Relaxed structures: F-43m VFeSb(110) on P21/c HfO2(10-1)

3 cells of VFeSb(110) on 2 of HfO2(10-1), with [1-1-2] along [101]; the film is strained by +4.0% and −4.7% in the plane and +0.3% along its normal. The learned potential PET-MAD placed the film on the substrate, for up to three pairs of terminations. DFT then relaxed up to 6 Å on each side of the interface, with the rest of the substrate held and the rest of the film rigid, and the same atoms of each slab alone.

The interface (33 Fe, 40 Hf, 80 O, 33 Sb and 33 V atoms), relaxed in r2SCAN+rVV10:
219
Lattice="0 6.7011 0 -10.3409 0 0 0 0 56" pbc="T T F"
O -5.58 5.865 7.071
O -0.41 5.865 7.071
Hf -5.343 0.942 8.008
Hf -0.172 0.942 8.008
O -6.394 2.889 7.979
O -1.224 2.889 7.979
O -9.11 2.549 8.192
O -3.94 2.549 8.192
Hf -10.25 4.399 8.387
Hf -5.08 4.399 8.387
O -9.373 6.367 9.03
O -4.202 6.367 9.03
O -6.844 0.722 9.238
O -1.673 0.722 9.238
Hf -7.598 2.687 9.678
Hf -2.427 2.687 9.678
O -6.49 4.677 9.882
O -1.319 4.677 9.882
O -9.009 4.205 10.219
O -3.838 4.205 10.219
Hf -7.963 6.146 10.431
Hf -2.792 6.146 10.431
O -8.628 1.393 10.959
O -3.457 1.393 10.959
O -6.049 2.514 11.152
O -0.878 2.514 11.152
Hf -5.387 4.398 11.796
Hf -0.217 4.398 11.796
O -6.411 6.389 11.948
O -1.241 6.389 11.948
O -9.086 5.922 12.217
O -3.916 5.922 12.217
Hf -10.132 1.22 12.324
Hf -4.962 1.22 12.324
O -9.493 3.136 12.988
O -4.323 3.136 12.988
O -6.908 4.235 13.15
O -1.737 4.235 13.15
Hf -7.542 6.173 13.785
Hf -2.371 6.173 13.785
O -6.504 1.446 13.925
O -1.334 1.446 13.925
O -9.007 0.967 14.188
O -3.837 0.967 14.188
Hf -7.97 2.941 14.328
Hf -2.799 2.941 14.328
O -8.604 4.879 14.962
O -3.433 4.879 14.962
O -6.018 5.977 15.125
O -0.848 5.977 15.125
Hf -5.385 1.214 15.759
Hf -0.214 1.214 15.759
O -6.422 3.188 15.899
O -1.252 3.188 15.899
O -9.089 2.709 16.162
O -3.919 2.709 16.162
Hf -10.127 4.683 16.302
Hf -4.956 4.683 16.302
O -9.493 6.621 16.937
O -4.323 6.621 16.937
O -6.908 1.018 17.099
O -1.737 1.018 17.099
Hf -7.542 2.956 17.734
Hf -2.371 2.956 17.734
O -6.504 4.93 17.874
O -1.334 4.93 17.874
O -9.007 4.452 18.137
O -3.837 4.452 18.137
Hf -7.97 6.426 18.277
Hf -2.799 6.426 18.277
O -8.604 1.662 18.911
O -3.433 1.662 18.911
O -6.018 2.761 19.074
O -0.848 2.761 19.074
Hf -5.385 4.698 19.708
Hf -0.214 4.698 19.708
O -6.422 6.673 19.849
O -1.252 6.673 19.849
O -9.089 6.194 20.111
O -3.919 6.194 20.111
Hf -10.127 1.467 20.251
Hf -4.956 1.467 20.251
O -9.493 3.404 20.886
O -4.323 3.404 20.886
O -6.908 4.503 21.048
O -1.737 4.503 21.048
Hf -7.555 6.441 21.688
Hf -2.37 6.427 21.715
O -6.535 1.717 21.785
O -1.309 1.675 21.877
O -9.035 1.228 22.126
O -3.824 1.229 22.057
Hf -7.973 3.213 22.226
Hf -2.792 3.197 22.195
O -3.442 5.123 22.829
O -8.64 5.144 22.882
O -5.994 6.278 22.964
O -0.974 6.244 23.266
Hf -5.398 1.463 23.651
Hf -0.193 1.455 23.739
O -6.384 3.423 23.735
O -1.229 3.45 23.817
O -3.889 2.924 24.02
O -9.059 2.988 24.123
Hf -4.998 4.964 24.183
Hf -10.066 4.953 24.354
O -9.427 0.18 24.891
O -4.286 0.261 24.852
O -6.926 1.339 24.971
O -1.635 1.349 25.261
Hf -2.466 3.235 25.507
O -6.591 5.188 25.495
Hf -7.537 3.289 25.592
O -3.814 4.699 25.823
Hf -2.68 6.426 26.011
O -8.971 4.699 26.121
O -1.294 4.821 26.079
Hf -7.82 6.647 26.223
O -8.59 1.98 26.845
O -6.228 0.707 27.422
Sb -3.245 2.396 28.289
Fe -8.979 4.702 28.344
V -1.518 4.667 28.258
Sb -10.214 0.157 28.445
Fe -5.855 2.293 28.445
Sb -6.404 4.639 28.364
Fe -2.349 6.683 28.449
V -4.898 0.08 28.535
V -8.194 2.519 28.508
Sb -10.097 3.564 30.323
Fe -9.152 1.257 30.368
V -1.46 1.298 30.419
Fe -2.248 3.433 30.369
V -4.888 3.463 30.433
V -8.281 5.694 30.354
Sb -6.652 1.262 30.527
Fe -5.67 5.712 30.489
Sb -3.182 5.7 30.514
Sb -10.055 0.168 32.434
Fe -9.154 4.559 32.42
V -4.877 0.147 32.498
Fe -2.215 0.126 32.48
V -8.365 2.401 32.457
Fe -5.669 2.363 32.48
Sb -3.167 2.404 32.456
Sb -6.644 4.627 32.479
V -1.41 4.605 32.453
Fe -9.124 1.236 34.493
Sb -6.625 1.288 34.493
V -1.432 1.267 34.494
Sb -10.072 3.522 34.493
V -4.879 3.5 34.494
Fe -2.23 3.469 34.493
V -8.326 5.734 34.494
Fe -5.677 5.703 34.493
Sb -3.178 5.755 34.493
V -4.879 0.15 36.528
Fe -2.23 0.119 36.528
Sb -10.072 0.171 36.528
V -8.326 2.383 36.528
Fe -5.677 2.352 36.528
Sb -3.178 2.405 36.528
Fe -9.124 4.586 36.528
Sb -6.625 4.639 36.528
V -1.432 4.617 36.528
Fe -9.124 1.236 38.563
Sb -6.625 1.288 38.562
V -1.432 1.267 38.563
Sb -10.072 3.522 38.562
V -4.879 3.5 38.563
Fe -2.23 3.469 38.563
V -8.326 5.734 38.563
Fe -5.677 5.703 38.563
Sb -3.178 5.755 38.562
V -4.879 0.15 40.598
Fe -2.23 0.119 40.597
Sb -10.072 0.171 40.597
V -8.326 2.383 40.598
Fe -5.677 2.352 40.597
Sb -3.178 2.405 40.597
Fe -9.124 4.586 40.597
Sb -6.625 4.639 40.597
V -1.432 4.617 40.598
Fe -9.124 1.236 42.632
Sb -6.625 1.288 42.632
V -1.432 1.267 42.633
Sb -10.072 3.522 42.632
V -4.879 3.5 42.633
Fe -2.23 3.469 42.632
V -8.326 5.734 42.633
Fe -5.677 5.703 42.632
Sb -3.178 5.755 42.632
Fe -2.207 0.134 44.611
V -4.869 0.175 44.622
V -8.316 2.408 44.622
Fe -5.654 2.367 44.611
Fe -9.101 4.601 44.611
V -1.422 4.642 44.622
Sb -10.048 0.188 44.702
Sb -3.154 2.422 44.702
Sb -6.601 4.656 44.702
Sb -6.627 1.301 46.608
Sb -10.074 3.534 46.608
Sb -3.18 5.768 46.608
Fe -9.096 1.296 46.725
Fe -2.202 3.53 46.725
Fe -5.649 5.764 46.725
V -1.414 1.26 46.804
V -4.861 3.494 46.804
V -8.308 5.727 46.804
Fe -2.199 0.2 48.531
V -4.814 0.263 48.513
Fe -5.646 2.433 48.531
V -8.261 2.497 48.513
Fe -9.093 4.667 48.531
V -1.367 4.73 48.513
Sb -9.989 0.328 48.944
Sb -3.095 2.562 48.944
Sb -6.542 4.795 48.944

The strained slab of F-43m VFeSb(110) alone (33 Fe, 33 Sb and 33 V atoms), relaxed in r2SCAN+rVV10:
99
Lattice="0 6.7011 0 -10.3409 0 0 0 0 34.56" pbc="T T F"
Sb -10.078 0.25 6.832
Sb -3.184 2.483 6.832
Sb -6.631 4.717 6.832
Fe -2.294 0.11 7.307
V -4.95 0.159 7.34
Fe -5.741 2.344 7.307
V -8.398 2.393 7.34
Fe -9.188 4.577 7.307
V -1.503 4.626 7.34
V -1.517 1.081 9.061
Fe -9.195 1.157 9.084
V -4.964 3.315 9.061
Fe -2.301 3.391 9.084
V -8.411 5.549 9.061
Fe -5.748 5.625 9.084
Sb -6.738 1.151 9.224
Sb -10.184 3.385 9.224
Sb -3.291 5.619 9.224
Sb -10.127 0.055 11.146
Sb -3.233 2.288 11.146
Sb -6.68 4.522 11.146
V -4.955 0.044 11.208
Fe -5.746 2.228 11.209
V -8.402 2.277 11.208
Fe -9.193 4.462 11.209
V -1.508 4.511 11.208
Fe -2.299 6.696 11.209
Fe -9.201 1.113 13.212
V -1.508 1.144 13.213
Sb -6.701 1.165 13.212
Fe -2.307 3.346 13.212
Sb -10.148 3.399 13.212
V -4.955 3.377 13.213
V -8.402 5.611 13.213
Fe -5.754 5.58 13.212
Sb -3.254 5.633 13.212
Sb -10.148 0.048 15.247
V -4.955 0.027 15.247
Fe -5.754 2.229 15.247
V -8.402 2.26 15.247
Sb -3.254 2.282 15.247
Fe -9.201 4.463 15.247
Sb -6.701 4.516 15.247
V -1.508 4.494 15.247
Fe -2.307 6.697 15.247
Fe -9.201 1.113 17.281
V -1.508 1.144 17.282
Sb -6.701 1.165 17.281
Fe -2.307 3.346 17.281
Sb -10.148 3.399 17.281
V -4.955 3.377 17.282
V -8.402 5.611 17.282
Fe -5.754 5.58 17.281
Sb -3.254 5.633 17.281
Sb -10.148 0.048 19.316
V -4.955 0.027 19.317
Fe -5.754 2.229 19.316
V -8.402 2.26 19.317
Sb -3.254 2.282 19.316
Fe -9.201 4.463 19.316
Sb -6.701 4.516 19.316
V -1.508 4.494 19.317
Fe -2.307 6.697 19.316
Fe -9.201 1.113 21.351
V -1.508 1.144 21.351
Sb -6.701 1.165 21.351
Fe -2.307 3.346 21.351
Sb -10.148 3.399 21.351
V -4.955 3.377 21.351
V -8.402 5.611 21.351
Fe -5.754 5.58 21.351
Sb -3.254 5.633 21.351
Fe -2.284 0.011 23.329
V -4.946 0.052 23.341
Fe -5.731 2.244 23.329
V -8.393 2.285 23.341
Fe -9.178 4.478 23.329
V -1.499 4.519 23.341
Sb -10.125 0.065 23.421
Sb -3.231 2.299 23.421
Sb -6.678 4.533 23.421
Sb -6.703 1.178 25.327
Sb -10.15 3.411 25.327
Sb -3.256 5.645 25.327
Fe -9.173 1.173 25.443
Fe -2.279 3.407 25.443
Fe -5.726 5.641 25.443
V -1.49 1.137 25.523
V -4.937 3.371 25.523
V -8.384 5.604 25.523
V -4.891 0.14 27.231
Fe -2.276 0.077 27.249
Fe -5.723 2.311 27.249
V -8.338 2.374 27.231
Fe -9.17 4.544 27.249
V -1.444 4.607 27.231
Sb -10.066 0.205 27.663
Sb -3.172 2.439 27.663
Sb -6.619 4.672 27.663
